Relaxed crystal structures

NaCu2NbS4 (Pc), no spin, relaxed in r2SCAN:
{"group": "Pc", "cell": {"a": 5.569, "b": 9.005, "c": 7.571, "beta": 94.6}, "sites": [["Na", "2a", 0, 0.1793, 0], ["Cu", "2a", 0.1202, 0.4765, 0.2871], ["Cu", "2a", 0.6044, 0.2937, 0.5652], ["Nb", "2a", 0.1049, 0.2767, 0.5671], ["S", "2a", 0.3252, 0.2561, 0.3217], ["S", "2a", 0.3756, 0.3199, 0.8066], ["S", "2a", 0.847, 0.0897, 0.6278], ["S", "2a", 0.8709, 0.4911, 0.5297]]}
